Relaxed surfaces of Cu2CdSnSe4 (I-42m)

Miller indices refer to the conventional cell with roughly a = 5.9 Å, c = 11.5 Å. A slab's termination, or an adsorbate's site, needn't be the most stable one. Unless it was free, the lattice is the bulk crystal's, which may come from another functional.

A (001) slab (3 Cd, 6 Cu, 12 Se and 3 Sn atoms), relaxed in r2SCAN:
24
Lattice="5.8537 0 0 0 5.8537 0 0 0 31.5834" pbc="T T F"
Se 1.645 1.403 8.426
Cu 0 2.927 8.386
Se 4.209 4.45 8.426
Cd 0 0 10.017
Sn 2.927 2.927 10.071
Se 4.363 1.495 11.672
Se 1.491 4.359 11.672
Cu 2.927 0 12.923
Cu 0 2.927 12.925
Se 1.429 1.428 14.182
Se 4.425 4.425 14.182
Sn 0 0 15.792
Cd 2.927 2.927 15.792
Se 4.425 1.428 17.401
Se 1.429 4.425 17.401
Cu 2.927 0 18.66
Cu 0 2.927 18.658
Se 1.491 1.495 19.911
Se 4.363 4.359 19.911
Sn 2.927 2.927 21.513
Cd 0 0 21.566
Se 4.209 1.403 23.157
Cu 0 2.927 23.197
Se 1.645 4.45 23.157

A (112) slab (4 Cd, 8 Cu, 16 Se and 4 Sn atoms), relaxed in r2SCAN with the first 16 atoms held:
32
Lattice="7.0723 0 0 0 8.2784 0 0 0 25.3915" pbc="T T F"
Sn 4.65 0 10.546
Cu 1.114 2.07 10.546
Cd 4.65 4.139 10.546
Cu 1.114 6.209 10.546
Se 2.161 0 11.241
Se 2.103 4.139 11.322
Se 5.956 2.02 11.489
Se 5.956 6.259 11.489
Cd 2.227 0 13.902
Cu 5.763 2.07 13.902
Sn 2.227 4.139 13.902
Cu 5.763 6.209 13.902
Se 6.811 4.139 14.597
Se 6.753 0 14.678
Se 3.533 2.119 14.845
Se 3.533 6.159 14.845
Sn 0.112 4.139 6.602
Cu 3.623 2.134 7.827
Cu 3.623 6.144 7.827
Cd 0.179 0 7.879
Se 4.614 0 7.913
Se 4.798 4.139 7.859
Se 1.312 2.263 8.128
Se 1.312 6.016 8.128
Sn 6.815 0 17.295
Cu 3.331 2.074 17.295
Cu 3.331 6.204 17.295
Cd 6.73 4.139 17.365
Se 4.341 0 18.005
Se 4.202 4.139 18.024
Se 1.047 2.014 18.156
Se 1.047 6.264 18.156

A (110) slab (3 Cd, 6 Cu, 12 Se and 3 Sn atoms), relaxed in r2SCAN with the first 8 atoms held:
24
Lattice="7.0723 0 0 -2.2272 6.7124 0 0 0 24.7779" pbc="T T F"
Sn 0 0 11.329
Se 2.488 0.695 11.329
Cd 2.423 3.356 11.329
Se 4.969 4.132 11.329
Se 5.766 0.943 13.349
Cu 3.536 0 13.399
Cu -1.114 3.356 13.399
Se 1.116 4.299 13.449
Sn 2.346 3.411 6.905
Se 2.698 0.791 7.146
Se 4.944 3.903 7.146
Cd -1.779 6.389 7.667
Cu -1.078 3.381 9.23
Se 1.17 4.261 9.191
Cu 1.297 6.671 9.23
Se 5.791 0.925 9.286
Se 2.429 0.783 15.398
Se 4.866 4.161 15.398
Sn 2.396 3.375 15.518
Cd 6.884 0.136 15.713
Cu -0.825 3.104 16.997
Cu 1.64 6.518 16.997
Se 1.14 4.282 17.53
Se 5.641 1.033 17.786

A (111) slab (6 Cd, 12 Cu, 24 Se and 6 Sn atoms), relaxed in r2SCAN with the first 19 atoms held:
48
Lattice="8.2784 0 0 -4.1392 12.193 0 0 0 25.5602" pbc="T T F"
Se 4.139 3.159 10.583
Cd 0 10.788 11.083
Sn 4.139 10.788 11.083
Se 2.02 0.11 11.63
Se 6.259 0.11 11.63
Cu -2.07 7.388 12.057
Cu 2.07 7.388 12.057
Se 4.139 8.587 12.436
Se 0 8.553 12.53
Cd 0 3.989 13.03
Sn 4.139 3.989 13.03
Se 2.119 5.504 13.577
Se 6.159 5.504 13.577
Cu 2.07 0.589 14.003
Cu 6.209 0.589 14.003
Se 4.139 1.788 14.383
Se 0 1.754 14.477
Sn 0 9.383 14.977
Cd 4.139 9.383 14.977
Sn 4.139 0.147 6.798
Se 2.235 1.763 7.709
Se 6.044 1.763 7.709
Cd 0 0.534 7.87
Se 0 10.19 8.489
Sn 0 5.241 8.601
Se 4.139 10.119 8.565
Cu -2.02 9.06 8.797
Cu 2.02 9.06 8.797
Cd 4.139 5.642 9.723
Se -1.898 6.891 9.684
Se 1.898 6.891 9.684
Cu 2.02 2.019 10.081
Cu 6.258 2.019 10.081
Se 0 3.298 10.476
Se -2.037 10.92 15.467
Se 2.037 10.92 15.467
Cu 2.093 6.116 15.943
Cu 6.185 6.116 15.943
Se 4.139 7.208 16.394
Se 0 7.26 16.382
Sn 0 2.72 16.912
Cd 4.139 2.576 17.044
Se 2.029 4.164 17.409
Se 6.249 4.164 17.409
Cu -2.042 12.058 17.524
Cu 2.042 12.058 17.524
Se 0 0.538 18.275
Se 4.139 0.328 18.412

A (102) slab (5 Cd, 10 Cu, 20 Se and 5 Sn atoms), relaxed in r2SCAN:
40
Lattice="5.8537 0 0 0 16.389 0 0 0 22.8754" pbc="T T F"
Se 1.668 2.317 7.045
Se 1.415 10.467 7.136
Se 1.384 6.1 7.231
Se 1.393 14.261 7.323
Cd 0.402 0.287 7.861
Cu 0.449 4.082 7.916
Cu 0.254 12.303 7.997
Sn 0.516 8.33 8.098
Cu 2.625 1.983 9.177
Cu 2.524 10.133 9.237
Se 4.391 3.776 9.301
Se 4.174 12.05 9.287
Cd 2.962 5.961 9.375
Sn 2.886 14.287 9.381
Se 4.203 0.109 9.525
Se 4.252 8.347 9.512
Se 1.403 1.869 11.307
Sn 5.817 4.013 11.438
Cu 5.718 8.045 11.435
Se 1.369 9.99 11.37
Cd 5.746 12.207 11.438
Cu 5.718 16.37 11.44
Se 1.369 14.425 11.506
Se 1.403 6.157 11.568
Se 4.203 7.917 13.35
Se 4.252 16.068 13.363
Cd 2.962 2.065 13.501
Sn 2.886 10.128 13.495
Se 4.391 4.25 13.574
Se 4.174 12.365 13.589
Cu 2.524 14.282 13.639
Cu 2.625 6.043 13.699
Sn 0.516 16.085 14.778
Cu 0.254 12.112 14.879
Cu 0.449 3.944 14.959
Cd 0.402 7.738 15.014
Se 1.384 1.925 15.645
Se 1.393 10.153 15.552
Se 1.415 13.948 15.739
Se 1.668 5.709 15.83

A (321) slab (7 Cd, 14 Cu, 28 Se and 7 Sn atoms), relaxed in r2SCAN with the first 23 atoms held:
56
Lattice="7.0723 0 0 2.0318 17.284 0 0 0 27.0154" pbc="T T F"
Cu 1.114 2.763 11.386
Se 7.001 12.281 11.602
Cd 4.454 13.034 11.788
Se 0.921 5.094 12.012
Cu 5.763 6.021 12.19
Se 4.52 15.618 12.425
Sn 2.032 16.293 12.592
Se 5.571 8.377 12.719
Cu 3.341 9.28 12.994
Se 7.196 1.514 13.21
Cd 4.65 2.267 13.395
Se 3.148 11.611 13.62
Cu 7.991 12.539 13.797
Se 4.715 4.851 14.033
Sn 2.227 5.526 14.199
Se 7.798 14.894 14.327
Cu 5.568 15.797 14.601
Se 2.351 8.031 14.817
Cd 6.877 8.784 15.003
Se 3.344 0.844 15.227
Cu 1.114 1.772 15.405
Se 6.943 11.368 15.64
Sn 4.454 12.043 15.807
Se 3.428 2.946 7.182
Se 7.773 5.993 7.748
Cu 1.494 3.844 8.016
Cu 6.051 7.047 8.79
Se 5.599 9.356 8.761
Se 7.159 2.44 9.245
Sn 4.73 3.263 9.279
Se 3.214 12.629 9.505
Cu 3.674 10.394 9.631
Cd 2.039 6.44 9.915
Se 4.617 5.738 10.113
Se 7.945 15.981 10.339
Cu 8.437 13.685 10.352
Se 2.253 8.965 10.861
Sn 6.859 9.769 10.93
Se 3.385 1.92 11.097
Cu 5.961 16.923 11.117
Se 0.999 4.139 16.007
Cu 5.726 4.895 16.244
Cd 2.466 15.666 16.174
Se 4.759 14.505 16.456
Se 5.823 7.262 16.861
Cu 3.437 7.612 16.863
Se 0.117 0.659 17.278
Sn 4.578 1.016 17.629
Cu 7.82 10.617 17.707
Cd 2.885 4.846 17.766
Se 3.029 11.218 17.796
Se 5.057 3.583 18.125
Cd 4.557 9.317 18.627
Se 2.647 7.145 19.038
Sn 7.04 7.184 19.401
Se 6.851 9.832 19.679

A (101) slab (6 Cd, 12 Cu, 24 Se and 6 Sn atoms), relaxed in r2SCAN with the first 22 atoms held:
48
Lattice="7.0723 0 0 -2.2272 10.6578 0 0 0 30.0215" pbc="T T F"
Se 1.306 4.19 11.801
Se 3.729 9.519 11.801
Cd 4.65 1.101 12.404
Cd 0 6.43 12.404
Se 2.103 0.613 13.006
Se 4.526 5.942 13.006
Cu 1.114 2.709 13.707
Cu 3.536 8.038 13.707
Se 5.956 2.154 14.471
Se 1.306 7.483 14.471
Sn 4.65 4.316 15.011
Sn 0 9.645 15.011
Se 2.161 3.879 15.55
Se 4.584 9.208 15.55
Cu 5.763 0.595 16.314
Cu 1.114 5.924 16.314
Se 5.956 5.291 17.015
Se 1.306 10.62 17.015
Cd 2.227 2.203 17.618
Cd 4.65 7.531 17.618
Se -0.319 1.714 18.22
Se 2.103 7.043 18.22
Se -0.017 4.97 7.743
Se 2.233 9.833 7.753
Cd 4.445 10.642 8.543
Cu 4.023 1.093 8.987
Se 3.547 6.218 9.055
Cu -1.228 6.469 9.069
Se 1.569 1.3 9.274
Sn 0.082 3.471 9.673
Sn 2.352 8.274 9.899
Se 4.707 2.815 10.37
Se -0.192 8.143 10.374
Cu 3.505 4.913 11.04
Cu -1.184 10.29 11.018
Cu 5.946 3.865 18.981
Cu 1.215 9.162 19.013
Se 3.6 3.298 19.58
Se -1.106 8.618 19.671
Sn 2.081 5.294 20.157
Sn 6.995 0.223 20.313
Se 2.156 10.616 20.747
Cu 5.446 6.7 20.914
Cu 2.671 1.762 21.037
Se -0.253 4.807 20.981
Cd 2.573 8.361 21.651
Se 3.503 6.142 22.195
Se 0.981 1.07 22.385

A (111) slab (6 Cd, 12 Cu, 24 Se and 6 Sn atoms), relaxed in r2SCAN with the first 20 atoms held:
48
Lattice="8.2784 0 0 -4.1392 12.193 0 0 0 25.6337" pbc="T T F"
Se -2.02 6.909 10.657
Se 2.02 6.909 10.657
Cu 2.07 1.994 11.083
Cu 6.209 1.994 11.083
Se 0 3.193 11.463
Se 4.139 3.159 11.557
Cd 0 10.788 12.057
Sn 4.139 10.788 12.057
Se 2.02 0.11 12.604
Se 6.259 0.11 12.604
Cu -2.07 7.388 13.03
Cu 2.07 7.388 13.03
Se 4.139 8.587 13.41
Se 0 8.553 13.503
Cd 0 3.989 14.003
Sn 4.139 3.989 14.003
Se 2.119 5.504 14.55
Se 6.159 5.504 14.55
Cu 2.07 0.589 14.977
Cu 6.209 0.589 14.977
Se 4.139 4.721 7.379
Sn 0 12.184 7.544
Se 0 4.712 7.606
Cu 2.116 3.732 7.817
Cu 6.162 3.732 7.817
Se 2.251 1.547 8.705
Se 6.027 1.547 8.705
Cd 0 0.359 8.757
Se 0 10.216 9.426
Se 4.139 10.021 9.535
Cu -1.985 9.035 9.699
Cu 1.985 9.035 9.699
Cd 4.139 5.362 9.898
Sn 0 5.4 10.052
Se 4.139 1.796 15.385
Se 0 1.778 15.476
Sn 0 9.416 15.969
Cd 4.139 9.276 16.085
Se -2.029 10.884 16.468
Se 2.029 10.884 16.468
Cu -2.08 6.194 16.92
Cu 2.08 6.194 16.92
Se 0 7.3 17.396
Cd 4.139 3.308 17.558
Se 4.139 7.122 17.586
Sn 0 2.68 17.954
Se 1.944 4.298 18.456
Se 6.335 4.298 18.456

A (323) slab (7 Cd, 14 Cu, 28 Se and 7 Sn atoms), relaxed in r2SCAN with the first 21 atoms held:
56
Lattice="10.888 0 0 -4.4669 12.0768 0 0 0 24.732" pbc="T T F"
Cd 1.7 10.331 10.552
Se 0.937 7.792 10.799
Cu -2.17 11.622 10.926
Se -3.063 9.372 10.998
Sn 9.314 0.837 11.299
Se 4.16 10.437 11.565
Cu 5.444 2.128 11.673
Se 0.046 11.975 11.836
Cd 1.574 3.419 12.047
Se 0.81 0.881 12.294
Cu 8.591 4.711 12.42
Se 7.698 2.461 12.493
Sn 4.721 6.002 12.794
Se 4.033 3.526 13.059
Cu 0.85 7.293 13.167
Se -0.081 5.064 13.33
Cd -3.02 8.585 13.541
Se 7.105 6.046 13.788
Cu 3.997 9.876 13.915
Se 3.104 7.626 13.987
Sn 0.127 11.167 14.288
Se -2.103 8.697 7.384
Se 6.314 9.116 7.625
Sn 3.163 2.674 7.726
Cu -0.719 10.492 7.937
Se 1.585 10.753 7.951
Cd 6.406 11.613 8.266
Se 2.44 0.264 8.623
Cu 6.789 0.771 8.551
Se 9.121 1.447 8.746
Cu -0.691 3.506 9.227
Se 5.393 2.528 9.269
Se 1.573 4.061 9.436
Cd 6.253 4.905 9.62
Sn -1.461 7.785 9.78
Se 8.79 5.254 10.028
Cu 2.418 6.157 9.999
Cu 5.657 9.209 9.97
Se 4.649 6.859 10.304
Se -0.548 8.662 14.482
Cu 0.764 0.306 14.699
Se 6.201 10.128 14.905
Cd 7.585 1.721 15.154
Se 2.484 11.183 15.249
Cu 3.856 2.822 15.426
Se 2.979 0.589 15.569
Sn -0.083 4.121 15.765
Se 10.134 1.682 15.967
Cu 6.916 5.511 16.239
Cd 3.514 6.289 16.237
Cu -1.486 7.539 16.257
Se 5.963 3.319 16.38
Se 2.265 4.119 16.805
Sn 7.172 8.749 16.975
Se -1.717 5.494 17.211
Se 5.531 6.905 17.696

A (213) slab (5 Cd, 10 Cu, 20 Se and 5 Sn atoms), relaxed in r2SCAN with the first 14 atoms held:
40
Lattice="7.0723 0 0 2.4225 12.8631 0 0 0 24.997" pbc="T T F"
Se 4.584 11.806 10.561
Cd 4.65 3.12 10.97
Se 5.956 0.828 11.327
Cu 1.114 5.118 11.51
Se 2.103 2.918 11.719
Sn 4.65 7.116 12.05
Se 5.956 4.92 12.433
Cu 8.186 9.114 12.59
Se 2.161 6.935 12.721
Cd 4.65 11.112 13.13
Se 5.956 8.82 13.487
Cu 5.763 0.247 13.67
Se 2.103 10.909 13.879
Sn 2.227 2.244 14.21
Sn 7.128 3.873 7.193
Se 7.264 12.723 7.379
Cu 3.474 1.654 7.853
Se 1.155 1.642 8.027
Se 4.613 3.683 8.36
Cu 3.518 5.645 8.873
Se 1.2 5.469 9.116
Cd 7.142 7.732 9.345
Se 4.514 7.71 9.477
Sn 7.068 12.078 9.762
Cu 3.584 9.815 9.94
Cu 1.059 1.222 10.33
Se 8.331 9.825 10.258
Se 3.528 0.011 14.638
Se 6.72 2.272 14.74
Cu 5.534 4.524 14.792
Cd 1.967 6.094 15.337
Se 3.436 3.883 15.711
Cu 5.765 8.102 15.846
Se 6.64 5.957 16.254
Sn 2.094 9.861 16.311
Cd 7.051 0.447 16.387
Cu 5.384 11.545 16.49
Se 3.499 7.813 16.666
Se 6.775 9.814 17.189
Se 3.408 11.571 17.821

A (215) slab (6 Cd, 12 Cu, 24 Se and 6 Sn atoms), relaxed in r2SCAN with the first 19 atoms held:
48
Lattice="10.888 0 0 -3.0202 10.4607 0 0 0 24.6386" pbc="T T F"
Se 7.784 6.37 10.548
Sn 1.447 2.188 10.64
Se 9.951 3.182 10.692
Cu 0.723 9.283 11.072
Se -1.493 10.19 11.431
Cd 3.02 5.918 11.503
Se 0.56 6.929 11.617
Cu 5.317 2.552 11.934
Se 3.063 3.369 12.273
Se 5.23 0.181 12.417
Sn 4.594 9.648 12.366
Cu 6.891 6.282 12.797
Cd 9.188 2.917 13.228
Se 4.674 7.189 13.156
Se 6.728 3.928 13.342
Cu -2.424 10.012 13.66
Se 9.23 0.369 13.998
Sn -0.127 6.647 14.091
Se 8.377 7.641 14.142
Se -2.309 8.969 7.249
Se 0.044 5.327 7.739
Sn -0.359 7.749 8.105
Se 2.065 2.294 8.154
Cu 2.192 4.645 8.332
Sn 6.537 5.252 8.434
Cd 4.379 1.347 8.781
Se 1.661 9.198 8.765
Se 3.973 5.983 8.998
Cu 3.775 8.269 9.166
Se 6.242 2.843 9.696
Cd 7.756 8.891 9.755
Cu 8.278 1.769 9.947
Se 5.303 9.893 9.864
Cu -0.845 5.673 9.972
Cu 2.451 3.003 14.599
Se 0.096 4.143 14.745
Cd 1.255 10.345 15.001
Se 1.874 0.845 15.187
Cu 3.789 6.971 15.472
Se 1.47 7.768 15.68
Sn 5.922 3.521 15.794
Cu 4.778 10.333 15.804
Se 3.616 4.602 15.901
Cu 9.265 4.413 16.17
Cd 6.921 7.099 16.295
Se 6.005 1.113 16.633
Se 4.877 8.372 17.048
Se 7.464 4.788 17.452

A (211) slab (4 Cd, 8 Cu, 16 Se and 4 Sn atoms), relaxed in r2SCAN with the first 12 atoms held:
32
Lattice="7.0723 0 0 -0.1953 10.8862 0 0 0 24.2631" pbc="T T F"
Se 4.774 5.491 10.398
Cd 2.227 6.208 10.693
Se 3.344 1.464 10.926
Cu 1.114 2.317 11.331
Se 2.293 8.67 11.705
Sn 6.877 9.312 11.969
Se 0.921 4.53 12.294
Cu 5.763 5.421 12.607
Se 0.124 0.813 12.95
Cd 4.65 1.53 13.245
Se 5.571 7.673 13.478
Cu 3.341 8.526 13.883
Se 3.19 2.429 7.268
Se 2.648 10.805 7.604
Cu 1.594 3.852 8.157
Se 1.288 6.154 8.252
Cd 0.332 10.773 8.711
Se -0.036 2.427 9.185
Cu 6.405 6.824 9.292
Sn 4.565 3.103 9.411
Se 5.648 9.102 9.679
Cu 3.122 10.18 9.877
Se 4.62 4.035 14.169
Sn 2.101 4.652 14.584
Se 3.201 10.737 14.91
Cu 1.052 0.769 15.291
Cd 0.156 8.22 15.431
Se 2.438 7.003 15.549
Cu 6.086 3.16 15.701
Se 1.201 2.99 16.303
Sn 5.121 0.886 16.639
Se -0.106 10.209 17.003
